Relaxed structures: Fm-3m Pt(100) on I4/mcm AgAuF4(100)

8 cells of Pt(100) on 1 of AgAuF4(100), with [011] along [010]; the film is strained by +1.0% and −2.9% in the plane and +1.5% along its normal. The learned potential PET-MAD placed the film on the substrate, for up to three pairs of terminations. DFT then relaxed up to 6 Å on each side of the interface, with the rest of the substrate held and the rest of the film rigid, and the same atoms of each slab alone.

The interface (16 Ag, 16 Au, 64 F and 48 Pt atoms), relaxed in r2SCAN+rVV10:
144
Lattice="5.6233 0 0 0 10.8029 0 0 0 48" pbc="T T F"
F 4.431 1.355 7.223
F 1.191 4.026 7.226
F 1.2 6.756 7.222
F 4.446 9.42 7.226
Au 0.156 5.396 8.116
Au 5.474 10.796 8.115
Ag 2.811 2.695 8.196
Ag 2.811 8.097 8.205
F 0.91 1.361 9.023
F 4.703 4.039 9.025
F 4.717 6.763 9.024
F 0.927 9.444 9.029
F 3.752 1.381 10.077
F 1.873 4.013 10.078
F 1.869 6.78 10.079
F 3.756 9.418 10.082
Au 2.776 0 11.045
Ag 5.623 2.698 10.989
Au 2.847 5.399 11.044
Ag 0.002 8.1 10.987
F 1.805 1.383 12.012
F 3.823 4.02 12.013
F 3.82 6.782 12.011
F 1.8 9.424 12.015
F 4.64 1.384 12.914
F 0.983 4.018 12.914
F 0.983 6.785 12.914
F 4.64 9.419 12.914
Au 0 0 13.897
Ag 2.812 2.701 13.897
Au 0 5.401 13.897
Ag 2.812 8.102 13.897
F 0.983 1.384 14.88
F 4.64 4.018 14.88
F 4.64 6.785 14.88
F 0.983 9.419 14.88
F 3.795 1.384 15.725
F 1.828 4.018 15.725
F 1.828 6.785 15.725
F 3.795 9.419 15.725
Au 2.812 0 16.709
Ag 0 2.701 16.709
Au 2.812 5.401 16.709
Ag 0 8.102 16.709
F 1.828 1.384 17.692
F 3.795 4.018 17.692
F 3.795 6.785 17.692
F 1.828 9.419 17.692
F 4.64 1.384 18.537
F 0.983 4.018 18.537
F 0.983 6.785 18.537
F 4.64 9.419 18.537
Au 0 0 19.52
Ag 2.812 2.701 19.52
Au 0 5.401 19.52
Ag 2.812 8.102 19.52
F 0.983 1.384 20.503
F 4.64 4.018 20.503
F 4.64 6.785 20.503
F 0.983 9.419 20.503
F 3.795 1.384 21.349
F 1.828 4.018 21.349
F 1.828 6.785 21.349
F 3.795 9.419 21.349
Au 2.812 0 22.332
Ag 0 2.701 22.332
Au 2.812 5.401 22.332
Ag 0 8.102 22.332
F 1.828 1.384 23.315
F 3.795 4.018 23.315
F 3.795 6.785 23.315
F 1.828 9.419 23.315
F 4.666 1.35 24.25
F 0.89 4.035 24.273
F 0.955 6.75 24.251
F 4.729 9.437 24.271
Au 0.138 0.025 25.18
Ag 2.805 2.708 25.167
Au 5.481 5.427 25.18
Ag 2.814 8.11 25.167
F 1.159 1.401 26.099
F 4.351 4.138 26.107
F 4.459 6.802 26.098
F 1.265 9.537 26.107
F 4.235 1.438 27.228
F 1.376 6.84 27.231
F 1.153 3.982 27.28
F 4.456 9.384 27.276
Au 2.401 5.332 27.955
Au 3.21 10.734 27.954
F 1.895 1.208 28.672
F 3.472 3.858 28.699
F 3.716 6.609 28.67
F 2.139 9.26 28.699
Ag 5.572 2.652 28.789
Ag 0.035 8.056 28.788
Pt 1.361 1.319 30.89
Pt 4.219 1.273 30.9
Pt 1.369 4.015 30.904
Pt 4.241 3.997 30.913
Pt 1.383 6.675 30.9
Pt 4.241 6.72 30.89
Pt 1.36 9.399 30.913
Pt 4.232 9.416 30.904
Pt 2.795 5.325 32.834
Pt 2.807 10.726 32.834
Pt 0.002 2.602 32.883
Pt 2.804 2.622 32.87
Pt 5.591 5.305 32.887
Pt 2.798 8.024 32.87
Pt 5.6 8.004 32.882
Pt 0.011 10.706 32.887
Pt 4.208 1.245 34.841
Pt 1.404 1.252 34.845
Pt 4.204 3.946 34.843
Pt 1.401 3.957 34.847
Pt 1.393 6.646 34.841
Pt 4.197 6.653 34.846
Pt 1.397 9.348 34.842
Pt 4.201 9.358 34.848
Pt 2.801 2.603 36.83
Pt 5.613 2.603 36.83
Pt 2.801 5.304 36.83
Pt 5.613 5.304 36.83
Pt 2.801 8.005 36.83
Pt 5.613 8.005 36.83
Pt 2.801 10.705 36.83
Pt 5.613 10.705 36.83
Pt 1.395 1.252 38.817
Pt 4.207 1.252 38.817
Pt 1.395 3.953 38.817
Pt 4.207 3.953 38.817
Pt 1.395 6.654 38.817
Pt 4.207 6.654 38.817
Pt 1.395 9.354 38.817
Pt 4.207 9.354 38.817
Pt 2.801 2.605 40.757
Pt 5.613 2.605 40.757
Pt 2.801 5.306 40.757
Pt 5.613 5.306 40.757
Pt 2.801 8.006 40.757
Pt 5.613 8.006 40.757
Pt 2.801 10.707 40.757
Pt 5.613 10.707 40.757

The slab of I4/mcm AgAuF4(100) alone (16 Ag, 16 Au and 64 F atoms), relaxed in r2SCAN+rVV10:
96
Lattice="5.6233 0 0 0 10.8029 0 0 0 35.84" pbc="T T F"
F 4.431 1.355 7.028
F 1.191 4.026 7.03
F 1.2 6.756 7.027
F 4.446 9.42 7.03
Au 0.156 5.396 7.921
Au 5.474 10.796 7.92
Ag 2.811 2.695 8.001
Ag 2.811 8.097 8.009
F 0.91 1.361 8.828
F 4.703 4.039 8.83
F 4.717 6.763 8.829
F 0.927 9.444 8.833
F 3.752 1.381 9.881
F 1.873 4.013 9.883
F 1.869 6.78 9.883
F 3.756 9.418 9.887
Au 2.776 0 10.85
Ag 5.623 2.698 10.793
Au 2.847 5.399 10.849
Ag 0.002 8.1 10.791
F 1.805 1.383 11.817
F 3.823 4.02 11.818
F 3.82 6.782 11.815
F 1.8 9.424 11.819
F 4.64 1.384 12.718
F 0.983 4.018 12.718
F 0.983 6.785 12.718
F 4.64 9.419 12.718
Au 0 0 13.701
Ag 2.812 2.701 13.701
Au 0 5.401 13.701
Ag 2.812 8.102 13.701
F 0.983 1.384 14.685
F 4.64 4.018 14.685
F 4.64 6.785 14.685
F 0.983 9.419 14.685
F 3.795 1.384 15.53
F 1.828 4.018 15.53
F 1.828 6.785 15.53
F 3.795 9.419 15.53
Au 2.812 0 16.513
Ag 0 2.701 16.513
Au 2.812 5.401 16.513
Ag 0 8.102 16.513
F 1.828 1.384 17.496
F 3.795 4.018 17.496
F 3.795 6.785 17.496
F 1.828 9.419 17.496
F 4.64 1.384 18.341
F 0.983 4.018 18.341
F 0.983 6.785 18.341
F 4.64 9.419 18.341
Au 0 0 19.325
Ag 2.812 2.701 19.325
Au 0 5.401 19.325
Ag 2.812 8.102 19.325
F 0.983 1.384 20.308
F 4.64 4.018 20.308
F 4.64 6.785 20.308
F 0.983 9.419 20.308
F 3.795 1.384 21.153
F 1.828 4.018 21.153
F 1.828 6.785 21.153
F 3.795 9.419 21.153
Au 2.812 0 22.136
Ag 0 2.701 22.136
Au 2.812 5.401 22.136
Ag 0 8.102 22.136
F 1.828 1.384 23.12
F 3.795 4.018 23.12
F 3.795 6.785 23.12
F 1.828 9.419 23.12
F 4.608 1.385 24.006
F 1.012 4.017 24.007
F 1.015 6.785 24.005
F 4.609 9.42 24.007
Au 5.587 0.002 24.967
Ag 2.81 2.702 25.029
Au 0.034 5.403 24.966
Ag 2.811 8.103 25.029
F 0.945 1.387 25.926
F 4.674 4.021 25.927
F 4.677 6.788 25.926
F 0.946 9.421 25.927
F 3.718 1.364 26.973
F 1.907 4.04 26.976
F 1.906 6.77 26.975
F 3.708 9.437 26.978
Ag 5.622 2.705 27.766
Ag 5.621 8.106 27.765
Au 2.64 0.005 27.876
Au 2.979 5.405 27.877
F 1.589 1.369 28.759
F 4.036 4.046 28.761
F 4.036 6.764 28.761
F 1.577 9.454 28.761

The strained slab of Fm-3m Pt(100) alone (48 Pt atoms), relaxed in r2SCAN+rVV10:
48
Lattice="5.6233 0 0 0 10.8029 0 0 0 23.04" pbc="T T F"
Pt 1.395 1.25 6.604
Pt 4.207 1.25 6.604
Pt 1.394 3.951 6.604
Pt 4.206 3.951 6.604
Pt 1.394 6.652 6.604
Pt 4.206 6.652 6.604
Pt 1.394 9.352 6.604
Pt 4.207 9.352 6.604
Pt 2.8 2.6 8.547
Pt 5.612 2.6 8.547
Pt 2.8 5.301 8.547
Pt 5.612 5.301 8.547
Pt 2.8 8.002 8.547
Pt 5.612 8.002 8.547
Pt 2.8 10.702 8.547
Pt 5.612 10.702 8.547
Pt 1.394 1.248 10.521
Pt 4.206 1.248 10.521
Pt 1.394 3.949 10.521
Pt 4.205 3.949 10.521
Pt 1.394 6.65 10.521
Pt 4.205 6.65 10.521
Pt 1.394 9.351 10.521
Pt 4.205 9.351 10.521
Pt 2.8 2.597 12.511
Pt 5.612 2.597 12.511
Pt 2.8 5.298 12.511
Pt 5.612 5.298 12.511
Pt 2.8 7.998 12.511
Pt 5.612 7.998 12.511
Pt 2.8 10.699 12.511
Pt 5.612 10.699 12.511
Pt 1.394 1.246 14.498
Pt 4.206 1.246 14.498
Pt 1.394 3.947 14.498
Pt 4.206 3.947 14.498
Pt 1.394 6.647 14.498
Pt 4.206 6.647 14.498
Pt 1.394 9.348 14.498
Pt 4.206 9.348 14.498
Pt 2.8 2.599 16.438
Pt 5.612 2.599 16.438
Pt 2.8 5.299 16.438
Pt 5.612 5.299 16.438
Pt 2.8 8 16.438
Pt 5.612 8 16.438
Pt 2.8 10.701 16.438
Pt 5.612 10.701 16.438
